Relaxed structures from a DFT study of these cases:
- dichlorodimethylsilane adsorbed on bare Ru(0001)
- the reaction SiMe2Cl2 → C2H5Cl2Si* + H* (by C-H scission; SiMe2Cl2 = dichlorodimethylsilane) on bare Ru(0001)
- the reaction SiMe2Cl2 → SiC2H6* + Cl* + Cl* (SiMe2Cl2 = dichlorodimethylsilane) on bare Ru(0001)
- the reaction SiMe2Cl2 → SiC2H6* + Cl* + Cl* (in which further bonds part too; SiMe2Cl2 = dichlorodimethylsilane) on bare Ru(0001)

They can include metastable forms and reference structures, such as a clean host or a free molecule. Learned potentials proposed many of the starting structures, and made any amorphous part.

A slab (C2Cl2H6Ru64Si), relaxed in r2SCAN+rVV10 with the first 32 atoms held:
75
Lattice="10.788 0 0 -5.394 9.3427 0 0 0 25" pbc="T T F"
Ru 0 1.557 6
Ru 2.697 1.557 6
Ru 5.394 1.557 6
Ru 8.091 1.557 6
Ru -1.348 3.893 6
Ru 1.348 3.893 6
Ru 4.045 3.893 6
Ru 6.743 3.893 6
Ru -2.697 6.228 6
Ru 0 6.228 6
Ru 2.697 6.228 6
Ru 5.394 6.228 6
Ru -4.045 8.564 6
Ru -1.348 8.564 6
Ru 1.348 8.564 6
Ru 4.045 8.564 6
Ru 1.348 0.779 8.126
Ru 4.045 0.779 8.126
Ru 6.743 0.779 8.126
Ru 9.44 0.779 8.126
Ru 0 3.114 8.126
Ru 2.697 3.114 8.126
Ru 5.394 3.114 8.126
Ru 8.091 3.114 8.126
Ru -1.348 5.45 8.126
Ru 1.348 5.45 8.126
Ru 4.045 5.45 8.126
Ru 6.743 5.45 8.126
Ru -2.697 7.786 8.126
Ru 0 7.786 8.126
Ru 2.697 7.786 8.126
Ru 5.394 7.786 8.126
Ru -1.353 8.565 10.245
Ru 1.349 8.565 10.245
Ru -0.003 1.557 10.273
Ru 2.696 1.559 10.255
Ru 5.392 1.556 10.26
Ru 8.088 1.56 10.256
Ru -1.347 3.891 10.251
Ru 1.343 3.891 10.251
Ru 4.041 3.895 10.253
Ru 6.743 3.894 10.253
Ru -2.698 6.235 10.254
Ru -0.002 6.231 10.25
Ru 2.694 6.234 10.254
Ru 5.391 6.232 10.254
Ru -4.048 8.566 10.257
Ru 4.044 8.566 10.257
Ru 1.362 0.781 12.346
Ru 4.071 0.78 12.293
Ru 6.71 0.781 12.293
Ru 9.418 0.779 12.347
Ru 2.708 3.139 12.294
Ru 5.392 3.115 12.303
Ru 8.072 3.139 12.294
Ru -0.002 3.154 12.295
Ru 1.343 5.449 12.304
Ru -1.348 5.451 12.303
Ru 4.039 5.457 12.302
Ru 6.742 5.457 12.302
Ru -2.69 7.764 12.297
Ru -0.004 7.793 12.304
Ru 2.685 7.764 12.297
Ru 5.391 7.751 12.296
Cl 1.66 0.93 14.934
Cl 9.124 0.931 14.935
H 5.379 7.29 14.885
Si -0.002 0.175 15.947
C 5.391 7.683 15.909
H 4.507 7.298 16.423
H 6.288 7.297 16.401
H 0.004 2.033 17.549
C -0.001 0.945 17.624
H 0.882 0.631 18.184
H 9.898 0.639 18.18

A slab (C2Cl2H6Ru64Si), relaxed in r2SCAN+rVV10 with the first 32 atoms held:
75
Lattice="10.788 0 0 -5.394 9.3427 0 0 0 25" pbc="T T F"
Ru 0 1.557 6
Ru 2.697 1.557 6
Ru 5.394 1.557 6
Ru 8.091 1.557 6
Ru -1.348 3.893 6
Ru 1.348 3.893 6
Ru 4.045 3.893 6
Ru 6.743 3.893 6
Ru -2.697 6.228 6
Ru 0 6.228 6
Ru 2.697 6.228 6
Ru 5.394 6.228 6
Ru -4.045 8.564 6
Ru -1.348 8.564 6
Ru 1.348 8.564 6
Ru 4.045 8.564 6
Ru 1.348 0.779 8.126
Ru 4.045 0.779 8.126
Ru 6.743 0.779 8.126
Ru 9.44 0.779 8.126
Ru 0 3.114 8.126
Ru 2.697 3.114 8.126
Ru 5.394 3.114 8.126
Ru 8.091 3.114 8.126
Ru -1.348 5.45 8.126
Ru 1.348 5.45 8.126
Ru 4.045 5.45 8.126
Ru 6.743 5.45 8.126
Ru -2.697 7.786 8.126
Ru 0 7.786 8.126
Ru 2.697 7.786 8.126
Ru 5.394 7.786 8.126
Ru -0.003 1.57 10.238
Ru 1.35 3.89 10.223
Ru -0.004 6.244 10.248
Ru 2.705 6.235 10.248
Ru -4.05 8.569 10.23
Ru 1.345 8.564 10.24
Ru 2.696 1.575 10.287
Ru 5.396 1.571 10.252
Ru 8.091 1.56 10.253
Ru -1.36 3.894 10.253
Ru 4.034 3.879 10.263
Ru 6.74 3.887 10.262
Ru -2.696 6.222 10.254
Ru 5.391 6.225 10.252
Ru -1.348 8.569 10.262
Ru 4.041 8.572 10.256
Ru 1.315 0.754 12.31
Ru 6.787 0.786 12.287
Ru 9.439 0.784 12.293
Ru -0.017 3.115 12.32
Ru 5.41 3.126 12.302
Ru 8.078 3.09 12.295
Ru 4.045 5.436 12.287
Ru 6.736 5.445 12.311
Ru -1.343 5.459 12.28
Ru 1.347 5.489 12.296
Ru -2.71 7.762 12.304
Ru 0.024 7.763 12.278
Ru 2.683 7.807 12.291
Ru 5.391 7.785 12.311
Ru 4.101 0.766 12.358
Ru 2.703 3.131 12.52
H 5.099 0.299 14.214
Si 2.559 1.329 14.224
Cl 1.259 4.16 14.254
Cl 6.747 6.951 14.263
C 4.239 0.605 14.853
H -1.419 9.051 15.419
H 4.647 1.378 15.509
H 0.641 1.829 15.747
C 1.661 1.471 15.868
H 1.627 0.466 16.3
H 2.197 2.122 16.563

A slab (C2Cl2H6Ru64Si), relaxed in r2SCAN+rVV10 with the first 32 atoms held:
75
Lattice="10.788 0 0 -5.394 9.3427 0 0 0 25" pbc="T T F"
Ru 0 1.557 6
Ru 2.697 1.557 6
Ru 5.394 1.557 6
Ru 8.091 1.557 6
Ru -1.348 3.893 6
Ru 1.348 3.893 6
Ru 4.045 3.893 6
Ru 6.743 3.893 6
Ru -2.697 6.228 6
Ru 0 6.228 6
Ru 2.697 6.228 6
Ru 5.394 6.228 6
Ru -4.045 8.564 6
Ru -1.348 8.564 6
Ru 1.348 8.564 6
Ru 4.045 8.564 6
Ru 1.348 0.779 8.126
Ru 4.045 0.779 8.126
Ru 6.743 0.779 8.126
Ru 9.44 0.779 8.126
Ru 0 3.114 8.126
Ru 2.697 3.114 8.126
Ru 5.394 3.114 8.126
Ru 8.091 3.114 8.126
Ru -1.348 5.45 8.126
Ru 1.348 5.45 8.126
Ru 4.045 5.45 8.126
Ru 6.743 5.45 8.126
Ru -2.697 7.786 8.126
Ru 0 7.786 8.126
Ru 2.697 7.786 8.126
Ru 5.394 7.786 8.126
Ru -0.001 1.557 10.246
Ru -1.351 3.896 10.246
Ru 2.691 1.558 10.254
Ru 5.39 1.56 10.253
Ru 8.091 1.559 10.26
Ru 1.345 3.893 10.25
Ru 4.044 3.898 10.251
Ru 6.74 3.893 10.255
Ru -2.7 6.23 10.257
Ru -0.005 6.227 10.254
Ru 2.7 6.229 10.251
Ru 5.394 6.231 10.272
Ru -4.047 8.564 10.257
Ru -1.353 8.565 10.254
Ru 1.348 8.563 10.254
Ru 4.041 8.566 10.255
Ru 1.362 0.8 12.297
Ru 4.035 0.782 12.301
Ru 6.741 0.782 12.303
Ru 9.422 0.806 12.294
Ru -0.009 3.114 12.305
Ru 2.696 3.119 12.304
Ru 5.378 3.092 12.294
Ru 8.102 3.092 12.294
Ru 4.009 5.433 12.294
Ru 6.748 5.437 12.346
Ru -1.327 5.455 12.297
Ru 1.348 5.452 12.304
Ru -2.668 7.806 12.297
Ru -0.005 7.781 12.302
Ru 2.666 7.788 12.295
Ru 5.383 7.805 12.347
Cl 6.748 5.099 14.938
H -2.258 7.997 14.867
Cl 5.119 7.997 14.933
Si 6.593 6.919 15.946
C -2.592 7.813 15.896
H -1.817 7.224 16.393
H -2.679 8.781 16.393
H 4.966 6.033 17.55
C 5.924 6.55 17.625
H 6.618 5.917 18.182
H 5.776 7.476 18.184

A slab (C2Cl2H6Ru64Si), relaxed in r2SCAN+rVV10 with the first 32 atoms held:
75
Lattice="10.788 0 0 -5.394 9.3427 0 0 0 25" pbc="T T F"
Ru 0 1.557 6
Ru 2.697 1.557 6
Ru 5.394 1.557 6
Ru 8.091 1.557 6
Ru -1.348 3.893 6
Ru 1.348 3.893 6
Ru 4.045 3.893 6
Ru 6.743 3.893 6
Ru -2.697 6.228 6
Ru 0 6.228 6
Ru 2.697 6.228 6
Ru 5.394 6.228 6
Ru -4.045 8.564 6
Ru -1.348 8.564 6
Ru 1.348 8.564 6
Ru 4.045 8.564 6
Ru 1.348 0.779 8.126
Ru 4.045 0.779 8.126
Ru 6.743 0.779 8.126
Ru 9.44 0.779 8.126
Ru 0 3.114 8.126
Ru 2.697 3.114 8.126
Ru 5.394 3.114 8.126
Ru 8.091 3.114 8.126
Ru -1.348 5.45 8.126
Ru 1.348 5.45 8.126
Ru 4.045 5.45 8.126
Ru 6.743 5.45 8.126
Ru -2.697 7.786 8.126
Ru 0 7.786 8.126
Ru 2.697 7.786 8.126
Ru 5.394 7.786 8.126
Ru -0.008 1.562 10.225
Ru 2.702 1.566 10.24
Ru -4.05 8.556 10.24
Ru -1.353 8.567 10.239
Ru 5.394 1.563 10.264
Ru 8.078 1.552 10.257
Ru -1.35 3.906 10.257
Ru 1.354 3.893 10.258
Ru 4.043 3.893 10.262
Ru 6.728 3.901 10.26
Ru -2.702 6.226 10.263
Ru -0.002 6.226 10.252
Ru 2.692 6.231 10.258
Ru 5.393 6.231 10.262
Ru 1.349 8.568 10.252
Ru 4.048 8.56 10.258
Ru 1.344 0.782 12.291
Ru 4.056 0.762 12.328
Ru 6.729 0.763 12.293
Ru 9.424 0.787 12.312
Ru -0.015 3.125 12.312
Ru 2.709 3.136 12.304
Ru 5.382 3.135 12.302
Ru 8.083 3.119 12.309
Ru -1.341 5.469 12.293
Ru 1.358 5.456 12.301
Ru 4.043 5.453 12.31
Ru 6.719 5.45 12.302
Ru -2.678 7.787 12.329
Ru 0.025 7.771 12.286
Ru 2.696 7.775 12.301
Ru 5.381 7.765 12.304
Cl 9.377 2.372 14.261
Si 1.616 0.632 14.612
Cl -1.792 8.816 14.574
H 2.927 2.674 15.196
H 5.885 7.831 15.208
C 2.134 2.09 15.67
C -4.792 8.814 15.676
H 1.275 2.751 15.811
H 4.994 9.232 15.807
H 2.481 1.76 16.654
H -4.34 8.684 16.663

A slab (C2Cl2H6Ru64Si), relaxed in r2SCAN+rVV10 with the first 32 atoms held:
75
Lattice="10.788 0 0 -5.394 9.3427 0 0 0 25" pbc="T T F"
Ru 0 1.557 6
Ru 2.697 1.557 6
Ru 5.394 1.557 6
Ru 8.091 1.557 6
Ru -1.348 3.893 6
Ru 1.348 3.893 6
Ru 4.045 3.893 6
Ru 6.743 3.893 6
Ru -2.697 6.228 6
Ru 0 6.228 6
Ru 2.697 6.228 6
Ru 5.394 6.228 6
Ru -4.045 8.564 6
Ru -1.348 8.564 6
Ru 1.348 8.564 6
Ru 4.045 8.564 6
Ru 1.348 0.779 8.126
Ru 4.045 0.779 8.126
Ru 6.743 0.779 8.126
Ru 9.44 0.779 8.126
Ru 0 3.114 8.126
Ru 2.697 3.114 8.126
Ru 5.394 3.114 8.126
Ru 8.091 3.114 8.126
Ru -1.348 5.45 8.126
Ru 1.348 5.45 8.126
Ru 4.045 5.45 8.126
Ru 6.743 5.45 8.126
Ru -2.697 7.786 8.126
Ru 0 7.786 8.126
Ru 2.697 7.786 8.126
Ru 5.394 7.786 8.126
Ru -1.35 3.893 10.248
Ru 4.043 3.894 10.25
Ru 1.348 8.566 10.248
Ru -0.002 1.557 10.261
Ru 2.694 1.558 10.254
Ru 5.394 1.557 10.257
Ru 8.089 1.559 10.256
Ru 1.344 3.894 10.256
Ru 6.742 3.893 10.257
Ru -2.697 6.231 10.252
Ru -0.004 6.231 10.252
Ru 2.694 6.232 10.256
Ru 5.391 6.231 10.254
Ru -4.048 8.566 10.251
Ru -1.351 8.564 10.252
Ru 4.045 8.566 10.261
Ru 1.37 0.782 12.302
Ru 4.044 0.775 12.302
Ru 6.71 0.785 12.296
Ru 0.014 3.138 12.297
Ru 2.692 3.119 12.301
Ru 5.394 3.115 12.303
Ru 8.07 3.139 12.296
Ru -1.352 5.449 12.304
Ru 1.343 5.453 12.305
Ru 4.04 5.452 12.301
Ru 6.743 5.454 12.302
Ru -2.699 7.787 12.304
Ru -0.001 7.79 12.304
Ru 2.684 7.761 12.297
Ru 5.403 7.766 12.302
Ru 9.44 0.779 12.355
H 1.816 0.75 14.885
Cl 9.118 0.963 14.881
H 5.634 7.384 14.892
C 1.398 0.993 15.872
H 1.272 2.075 15.933
H 4.22 7.203 15.949
C 5.221 7.631 15.88
Si 10.598 0.108 16.145
H 2.128 0.681 16.623
H 5.86 7.156 16.629
Cl 9.879 0.53 18.019

A slab (C2Cl2H6Ru64Si), relaxed in r2SCAN+rVV10 with the first 32 atoms held:
75
Lattice="10.788 0 0 -5.394 9.3427 0 0 0 25" pbc="T T F"
Ru 0 1.557 6
Ru 2.697 1.557 6
Ru 5.394 1.557 6
Ru 8.091 1.557 6
Ru -1.348 3.893 6
Ru 1.348 3.893 6
Ru 4.045 3.893 6
Ru 6.743 3.893 6
Ru -2.697 6.228 6
Ru 0 6.228 6
Ru 2.697 6.228 6
Ru 5.394 6.228 6
Ru -4.045 8.564 6
Ru -1.348 8.564 6
Ru 1.348 8.564 6
Ru 4.045 8.564 6
Ru 1.348 0.779 8.126
Ru 4.045 0.779 8.126
Ru 6.743 0.779 8.126
Ru 9.44 0.779 8.126
Ru 0 3.114 8.126
Ru 2.697 3.114 8.126
Ru 5.394 3.114 8.126
Ru 8.091 3.114 8.126
Ru -1.348 5.45 8.126
Ru 1.348 5.45 8.126
Ru 4.045 5.45 8.126
Ru 6.743 5.45 8.126
Ru -2.697 7.786 8.126
Ru 0 7.786 8.126
Ru 2.697 7.786 8.126
Ru 5.394 7.786 8.126
Ru -0.002 1.559 10.25
Ru 5.393 1.557 10.248
Ru -2.697 6.23 10.248
Ru 2.694 6.23 10.249
Ru 2.696 1.558 10.256
Ru 8.087 1.558 10.256
Ru -1.352 3.896 10.256
Ru 1.347 3.896 10.257
Ru 4.045 3.895 10.251
Ru 6.739 3.895 10.254
Ru -0.003 6.232 10.259
Ru 5.392 6.228 10.251
Ru -4.046 8.565 10.255
Ru -1.352 8.566 10.26
Ru 1.344 8.565 10.258
Ru 4.042 8.564 10.257
Ru 1.344 0.781 12.302
Ru 4.029 0.8 12.301
Ru 6.756 0.802 12.298
Ru 9.434 0.778 12.302
Ru -0.002 3.119 12.302
Ru 2.696 3.119 12.303
Ru 5.392 3.115 12.303
Ru 8.084 3.118 12.305
Ru -1.362 5.427 12.298
Ru 1.355 5.425 12.296
Ru 4.039 5.454 12.306
Ru 6.741 5.451 12.303
Ru -2.724 7.789 12.301
Ru 2.723 7.792 12.295
Ru 5.39 7.785 12.303
Ru -0.003 7.788 12.356
H 3.779 1.194 14.902
Cl 0.298 7.627 14.893
H -3.18 7.797 14.901
C 4.178 0.95 15.896
C -2.767 7.576 15.894
H 5.174 1.386 15.981
H -2.636 6.496 15.977
Si -1.183 8.473 16.16
H 3.523 1.418 16.636
H -3.503 7.901 16.635
Cl -0.457 8.056 18.032

A slab (C2Cl2H6Ru64Si), relaxed in r2SCAN+rVV10 with the first 32 atoms held:
75
Lattice="10.788 0 0 -5.394 9.3427 0 0 0 25" pbc="T T F"
Ru 0 1.557 6
Ru 2.697 1.557 6
Ru 5.394 1.557 6
Ru 8.091 1.557 6
Ru -1.348 3.893 6
Ru 1.348 3.893 6
Ru 4.045 3.893 6
Ru 6.743 3.893 6
Ru -2.697 6.228 6
Ru 0 6.228 6
Ru 2.697 6.228 6
Ru 5.394 6.228 6
Ru -4.045 8.564 6
Ru -1.348 8.564 6
Ru 1.348 8.564 6
Ru 4.045 8.564 6
Ru 1.348 0.779 8.126
Ru 4.045 0.779 8.126
Ru 6.743 0.779 8.126
Ru 9.44 0.779 8.126
Ru 0 3.114 8.126
Ru 2.697 3.114 8.126
Ru 5.394 3.114 8.126
Ru 8.091 3.114 8.126
Ru -1.348 5.45 8.126
Ru 1.348 5.45 8.126
Ru 4.045 5.45 8.126
Ru 6.743 5.45 8.126
Ru -2.697 7.786 8.126
Ru 0 7.786 8.126
Ru 2.697 7.786 8.126
Ru 5.394 7.786 8.126
Ru -0.006 1.553 10.25
Ru 2.698 1.561 10.247
Ru 4.043 3.889 10.249
Ru 6.746 3.889 10.246
Ru -0.003 6.228 10.25
Ru 2.685 6.227 10.247
Ru -1.344 8.569 10.243
Ru 5.393 1.56 10.255
Ru 8.091 1.564 10.253
Ru -1.351 3.895 10.269
Ru 1.343 3.897 10.251
Ru -2.705 6.231 10.255
Ru 5.397 6.225 10.267
Ru -4.043 8.566 10.265
Ru 1.343 8.567 10.252
Ru 4.036 8.575 10.254
Ru 1.36 0.769 12.287
Ru 4.04 0.783 12.305
Ru 6.741 0.788 12.305
Ru 9.426 0.768 12.296
Ru 0.003 3.088 12.33
Ru 2.725 3.095 12.28
Ru 5.396 3.115 12.304
Ru 8.057 3.1 12.296
Ru 6.72 5.436 12.318
Ru -1.363 5.47 12.331
Ru 1.386 5.476 12.334
Ru 4.052 5.456 12.29
Ru -2.702 7.822 12.308
Ru -0.005 7.824 12.283
Ru 2.712 7.802 12.29
Ru 5.378 7.798 12.318
H 6.727 7.014 13.381
C 1.765 5.655 14.459
H 2.706 5.167 14.756
H 1.833 6.708 14.769
Cl 0.196 2.864 14.864
Cl -1.429 5.733 14.871
Si 0.421 4.887 15.402
C 0.455 4.898 17.254
H 1.346 4.377 17.609
H 0.493 5.927 17.617
H -0.426 4.411 17.673

A slab (C2Cl2H6Ru64Si), relaxed in r2SCAN+rVV10 with the first 32 atoms held:
75
Lattice="10.788 0 0 -5.394 9.3427 0 0 0 25" pbc="T T F"
Ru 0 1.557 6
Ru 2.697 1.557 6
Ru 5.394 1.557 6
Ru 8.091 1.557 6
Ru -1.348 3.893 6
Ru 1.348 3.893 6
Ru 4.045 3.893 6
Ru 6.743 3.893 6
Ru -2.697 6.228 6
Ru 0 6.228 6
Ru 2.697 6.228 6
Ru 5.394 6.228 6
Ru -4.045 8.564 6
Ru -1.348 8.564 6
Ru 1.348 8.564 6
Ru 4.045 8.564 6
Ru 1.348 0.779 8.126
Ru 4.045 0.779 8.126
Ru 6.743 0.779 8.126
Ru 9.44 0.779 8.126
Ru 0 3.114 8.126
Ru 2.697 3.114 8.126
Ru 5.394 3.114 8.126
Ru 8.091 3.114 8.126
Ru -1.348 5.45 8.126
Ru 1.348 5.45 8.126
Ru 4.045 5.45 8.126
Ru 6.743 5.45 8.126
Ru -2.697 7.786 8.126
Ru 0 7.786 8.126
Ru 2.697 7.786 8.126
Ru 5.394 7.786 8.126
Ru 2.689 1.555 10.229
Ru 8.082 1.569 10.225
Ru -4.049 8.561 10.237
Ru 1.343 8.568 10.228
Ru 4.047 8.555 10.24
Ru -0.001 1.553 10.26
Ru 5.397 1.561 10.252
Ru -1.355 3.892 10.268
Ru 1.341 3.897 10.272
Ru 4.049 3.906 10.255
Ru 6.745 3.901 10.259
Ru -2.701 6.227 10.26
Ru -0.004 6.226 10.256
Ru 2.694 6.225 10.26
Ru 5.391 6.214 10.254
Ru -1.357 8.555 10.265
Ru 1.357 0.747 12.325
Ru 4.006 0.796 12.298
Ru 6.773 0.768 12.309
Ru 9.418 0.786 12.301
Ru 2.719 3.126 12.302
Ru 5.389 3.123 12.314
Ru 8.077 3.129 12.293
Ru -1.379 5.464 12.296
Ru 1.357 5.45 12.29
Ru 4.042 5.484 12.299
Ru 6.752 5.464 12.306
Ru -2.725 7.78 12.299
Ru -0.002 7.777 12.32
Ru 2.692 7.792 12.325
Ru 5.402 7.767 12.293
Ru -0.013 3.133 12.366
Si -0.033 1.179 14.229
Cl 4.066 2.341 14.249
H 0.068 3.879 14.308
Cl 1.315 8.573 14.251
C 0.051 2.957 14.945
H 0.969 3.03 15.535
H 5.252 8.388 15.497
H -0.826 3.096 15.585
C 10.692 0.101 15.765
H 0.792 0.269 16.38
H 9.81 0.35 16.362

A slab (C2Cl2H6Ru64Si), relaxed in r2SCAN+rVV10 with the first 32 atoms held:
75
Lattice="10.788 0 0 -5.394 9.3427 0 0 0 25" pbc="T T F"
Ru 0 1.557 6
Ru 2.697 1.557 6
Ru 5.394 1.557 6
Ru 8.091 1.557 6
Ru -1.348 3.893 6
Ru 1.349 3.893 6
Ru 4.046 3.893 6
Ru 6.743 3.893 6
Ru -2.697 6.229 6
Ru 0 6.229 6
Ru 2.697 6.229 6
Ru 5.394 6.229 6
Ru -4.045 8.564 6
Ru -1.348 8.564 6
Ru 1.349 8.564 6
Ru 4.046 8.564 6
Ru 1.349 0.779 8.126
Ru 4.045 0.779 8.126
Ru 6.743 0.779 8.126
Ru 9.44 0.779 8.126
Ru 0 3.114 8.126
Ru 2.697 3.114 8.126
Ru 5.394 3.114 8.126
Ru 8.091 3.114 8.126
Ru -1.348 5.45 8.126
Ru 1.349 5.45 8.126
Ru 4.046 5.45 8.126
Ru 6.743 5.45 8.126
Ru -2.697 7.786 8.126
Ru 0 7.786 8.126
Ru 2.697 7.786 8.126
Ru 5.394 7.786 8.126
Ru 2.694 6.228 10.245
Ru 4.044 8.567 10.245
Ru -0.002 1.559 10.257
Ru 2.693 1.559 10.271
Ru 5.387 1.557 10.252
Ru 8.092 1.555 10.254
Ru -1.348 3.892 10.254
Ru 1.346 3.893 10.257
Ru 4.045 3.894 10.255
Ru 6.739 3.891 10.253
Ru -2.698 6.232 10.253
Ru 0.002 6.228 10.255
Ru 5.389 6.231 10.259
Ru -4.047 8.563 10.255
Ru -1.351 8.57 10.252
Ru 1.348 8.564 10.25
Ru 1.335 0.767 12.346
Ru 4.075 0.762 12.295
Ru 6.736 0.779 12.304
Ru 9.411 0.784 12.297
Ru -0.035 3.134 12.297
Ru 2.701 3.132 12.346
Ru 5.418 3.117 12.295
Ru 8.089 3.11 12.301
Ru -1.346 5.453 12.301
Ru 1.329 5.472 12.297
Ru 4.058 5.476 12.294
Ru 6.736 5.454 12.303
Ru -2.688 7.764 12.295
Ru -0.003 7.791 12.304
Ru 2.698 7.785 12.305
Ru 5.378 7.762 12.294
Cl 1.314 0.437 14.941
Cl 2.975 3.315 14.939
H -0.443 3.355 14.871
Si 1.486 2.256 15.948
C -0.103 3.173 15.899
H -0.883 2.6 16.408
H 0.006 4.144 16.387
H 3.085 1.338 17.568
C 2.142 1.88 17.632
H 1.426 1.271 18.187
H 2.309 2.807 18.185

A slab (C2Cl2H6Ru64Si), relaxed in r2SCAN+rVV10 with the first 32 atoms held:
75
Lattice="10.788 0 0 -5.394 9.3427 0 0 0 25" pbc="T T F"
Ru 0 1.557 6
Ru 2.697 1.557 6
Ru 5.394 1.557 6
Ru 8.091 1.557 6
Ru -1.348 3.893 6
Ru 1.348 3.893 6
Ru 4.045 3.893 6
Ru 6.743 3.893 6
Ru -2.697 6.228 6
Ru 0 6.228 6
Ru 2.697 6.228 6
Ru 5.394 6.228 6
Ru -4.045 8.564 6
Ru -1.348 8.564 6
Ru 1.348 8.564 6
Ru 4.045 8.564 6
Ru 1.348 0.779 8.126
Ru 4.045 0.779 8.126
Ru 6.743 0.779 8.126
Ru 9.44 0.779 8.126
Ru 0 3.114 8.126
Ru 2.697 3.114 8.126
Ru 5.394 3.114 8.126
Ru 8.091 3.114 8.126
Ru -1.348 5.45 8.126
Ru 1.348 5.45 8.126
Ru 4.045 5.45 8.126
Ru 6.743 5.45 8.126
Ru -2.697 7.786 8.126
Ru 0 7.786 8.126
Ru 2.697 7.786 8.126
Ru 5.394 7.786 8.126
Ru 2.691 1.559 10.243
Ru 4.057 3.9 10.221
Ru 2.697 6.231 10.235
Ru -4.05 8.566 10.219
Ru -0.003 1.557 10.256
Ru 5.388 1.563 10.259
Ru 8.092 1.565 10.254
Ru -1.363 3.901 10.261
Ru 1.344 3.898 10.255
Ru 6.746 3.884 10.261
Ru -2.691 6.222 10.259
Ru -0.009 6.231 10.252
Ru 5.389 6.222 10.251
Ru -1.346 8.569 10.262
Ru 1.344 8.569 10.257
Ru 4.035 8.581 10.266
Ru 1.327 0.792 12.314
Ru 4.065 0.788 12.305
Ru 6.73 0.796 12.302
Ru 9.418 0.791 12.302
Ru 2.71 3.097 12.311
Ru 5.389 3.093 12.294
Ru 8.063 3.099 12.303
Ru 4.011 5.436 12.309
Ru -1.342 5.464 12.293
Ru 1.352 5.476 12.317
Ru 6.749 5.455 12.312
Ru -2.701 7.785 12.31
Ru -0.028 7.806 12.294
Ru 2.687 7.797 12.32
Ru 5.417 7.809 12.292
Ru -0.026 3.118 12.358
Si 1.684 2.154 14.249
Cl 6.729 6.998 14.243
H -0.592 3.558 14.342
Cl 2.708 6.268 14.256
C 0.198 3.104 14.99
H 3.487 0.931 15.45
H -0.351 2.418 15.641
H 0.586 3.948 15.567
C 2.605 1.499 15.748
H 1.951 0.848 16.335
H 2.924 2.33 16.384
